Relaxed surfaces of Zr3Te (I-4)

Miller indices refer to the conventional cell with roughly a = 11.4 Å, c = 5.7 Å. A slab's termination, or an adsorbate's site, needn't be the most stable one. Unless it was free, the lattice is the bulk crystal's, which may come from another functional.

A (110) slab with O added as an adsorbate (1 O, 16 Te and 48 Zr atoms), relaxed in RPBE with the first 32 atoms held:
65
Lattice="2.8555 8.1091 0 -11.4221 0 0 0 0 29.6552" pbc="T T F"
Te -7.364 6.157 6.337
Te -1.653 6.157 6.337
Zr -5.595 3.803 6.676
Zr 0.116 3.803 6.676
Zr -4.46 6.669 6.721
Zr 1.251 6.669 6.721
Zr -10.023 0.931 7.102
Zr -4.312 0.931 7.102
Te -7.196 1.459 7.236
Te -1.485 1.459 7.236
Zr -8.76 3.973 8.034
Zr -3.049 3.973 8.034
Zr -8.561 7.247 9.233
Zr -2.85 7.247 9.233
Zr -5.447 5.513 9.357
Zr 0.264 5.513 9.357
Zr -5.496 2.483 9.648
Zr 0.215 2.483 9.648
Zr -8.572 0.768 9.794
Zr -2.861 0.768 9.794
Zr -8.737 4.245 11.079
Zr -3.026 4.245 11.079
Te -6.952 6.672 11.597
Te -1.241 6.672 11.597
Te -7.242 1.976 12.153
Te -1.531 1.976 12.153
Zr -4.099 7.136 12.231
Zr 1.612 7.136 12.231
Zr -10.098 1.318 12.603
Zr -4.387 1.318 12.603
Zr -5.618 4.307 12.787
Zr 0.093 4.307 12.787
Zr -8.482 3.8 14.366
Zr -2.767 3.802 14.367
Zr -7.25 6.785 14.548
Zr -1.538 6.793 14.555
Zr -6.972 0.976 14.935
Zr -1.265 0.979 14.936
Te -4.399 6.139 15
Te 1.311 6.137 14.997
Te -9.839 1.43 15.55
Te -4.115 1.44 15.568
Zr -5.881 3.873 16.087
Zr -0.175 3.879 16.104
Zr -0.058 7.321 17.362
Zr -5.732 7.362 17.376
Zr -8.361 5.634 17.46
Zr -2.676 5.661 17.478
Zr -8.292 2.587 17.725
Zr -2.557 2.623 17.748
Zr -5.675 0.879 17.984
Zr 0.012 0.885 17.971
Zr -6 4.089 19.14
Zr -0.234 4.176 19.216
Te 1.409 6.674 19.789
Te -4.389 6.601 19.911
Zr -7.185 7.169 20.093
Zr -1.512 7.07 20.198
Zr -1.846 1.346 20.39
Zr -7.528 1.392 20.408
Zr -8.605 4.228 20.376
Zr -2.921 4.208 20.56
Te -4.729 1.85 20.984
Te -10.452 1.895 21.005
O -1.228 5.183 21.02

A (110) slab (16 Te and 48 Zr atoms), relaxed in RPBE with the first 32 atoms held:
64
Lattice="2.8555 8.1091 0 -11.4221 0 0 0 0 29.6552" pbc="T T F"
Te -7.364 6.157 6.337
Te -1.653 6.157 6.337
Zr -5.595 3.803 6.676
Zr 0.116 3.803 6.676
Zr -4.46 6.669 6.721
Zr 1.251 6.669 6.721
Zr -10.023 0.931 7.102
Zr -4.312 0.931 7.102
Te -7.196 1.459 7.236
Te -1.485 1.459 7.236
Zr -8.76 3.973 8.034
Zr -3.049 3.973 8.034
Zr -8.561 7.247 9.233
Zr -2.85 7.247 9.233
Zr -5.447 5.513 9.357
Zr 0.264 5.513 9.357
Zr -5.496 2.483 9.648
Zr 0.215 2.483 9.648
Zr -8.572 0.768 9.794
Zr -2.861 0.768 9.794
Zr -8.737 4.245 11.079
Zr -3.026 4.245 11.079
Te -6.952 6.672 11.597
Te -1.241 6.672 11.597
Te -7.242 1.976 12.153
Te -1.531 1.976 12.153
Zr -4.099 7.136 12.231
Zr 1.612 7.136 12.231
Zr -10.098 1.318 12.603
Zr -4.387 1.318 12.603
Zr -5.618 4.307 12.787
Zr 0.093 4.307 12.787
Zr -8.477 3.806 14.367
Zr -2.766 3.806 14.368
Zr -7.242 6.788 14.552
Zr -1.531 6.787 14.552
Zr -6.969 0.977 14.933
Zr -1.259 0.978 14.932
Te -4.39 6.14 15.007
Te 1.322 6.141 15.006
Te -9.823 1.436 15.549
Te -4.112 1.434 15.55
Zr -5.875 3.866 16.085
Zr -0.163 3.869 16.083
Zr -5.727 7.353 17.374
Zr -0.017 7.353 17.375
Zr -8.365 5.645 17.509
Zr -2.654 5.644 17.508
Zr -8.302 2.602 17.758
Zr -2.585 2.604 17.75
Zr 0.026 0.9 17.949
Zr -5.682 0.909 17.953
Zr -5.961 4.129 19.143
Zr -0.247 4.134 19.136
Te -4.415 6.637 19.951
Te 1.297 6.64 19.954
Zr -7.237 7.168 20.058
Zr -1.529 7.169 20.058
Zr -7.419 1.423 20.414
Zr -1.713 1.428 20.412
Zr -8.545 4.27 20.421
Zr -2.837 4.268 20.422
Te -10.33 1.93 20.875
Te -4.625 1.931 20.91
